Relaxed structures from a DFT study of the aqueous cleavage of the Si-O bond of Si(OH)2F-OSiH3 (a cluster model of SiO2) by HF; 3 further explicit waters

They can include metastable forms and fragments. Learned potentials proposed many of the starting structures.

The reactants' complex (2 F, 12 H, 6 O and 2 Si atoms, singlet), relaxed in B3LYP-D4 in a continuum of water:
22
pbc="F F F"
O 0.646 -1.213 0.59
Si -0.94 -1.158 0.939
O -1.424 0.229 1.611
F -1.276 -2.275 2.046
O -1.748 -1.583 -0.385
Si -2.509 -1.268 -1.813
F -0.759 2.47 0.406
O 1.501 2.061 -0.154
O 1.453 -0.036 -1.845
O 2.323 0.437 1.912
H 1.15 -0.622 -1.118
H -1.214 1.092 1.17
H -1.51 -0.809 -2.808
H -3.532 -0.217 -1.607
H -3.147 -2.521 -2.272
H 3.258 0.182 1.973
H 0.281 2.301 0.139
H 1.882 1.588 0.625
H 0.725 -0.034 -2.486
H 1.494 1.37 -0.875
H 2.065 0.687 2.814
H 1.281 -0.68 1.138

The products' complex (2 F, 12 H, 6 O and 2 Si atoms, singlet), relaxed in B3LYP-D4 in a continuum of water:
22
pbc="F F F"
O 0.011 -1.316 -2.01
Si 1.465 -1.47 -1.353
O 1.559 -1.913 0.185
F 2.241 -2.58 -2.205
O -0.141 1.569 0.216
Si 0.592 2.715 -0.731
F 2.317 -0.127 -1.592
O -1.87 -1.549 1.764
O 0.589 -0.293 2.017
O -1.937 -0.242 -0.584
H -0.76 -0.931 -1.502
H 1.232 -1.316 0.922
H 1.994 2.829 -0.269
H 0.542 2.323 -2.16
H -0.081 4.029 -0.571
H 0.413 0.519 1.476
H -2.52 -1.274 2.428
H -1.022 -1.134 2.043
H -0.891 1.025 -0.142
H 1.142 -0.021 2.765
H -2.058 -0.749 0.265
H -2.818 -0.095 -0.961

An intermediate (2 F, 12 H, 6 O and 2 Si atoms, singlet), relaxed in B3LYP-D4 in a continuum of water:
22
pbc="F F F"
O 1.404 -0.21 2.476
Si -0.033 0.462 2.01
O -1.251 -0.397 1.273
F -0.725 0.36 3.542
O 0.764 0.604 0.329
Si 2.207 -0.104 -0.207
F -0.196 2.084 1.985
O -1.178 -0.175 -2.971
O -1.133 -2.003 -0.96
O -0.5 1.862 -1.405
H 1.46 -0.509 3.395
H -1.963 -0.68 1.866
H 3.366 0.515 0.464
H 2.161 -1.562 0.01
H 2.233 0.2 -1.655
H -0.834 1.16 -2.038
H -1.18 -0.894 -2.286
H -2.072 -0.174 -3.345
H -0.319 -2.526 -0.917
H -1.13 -1.449 -0.144
H -1.289 2.283 -1.03
H 0.208 1.155 -0.394
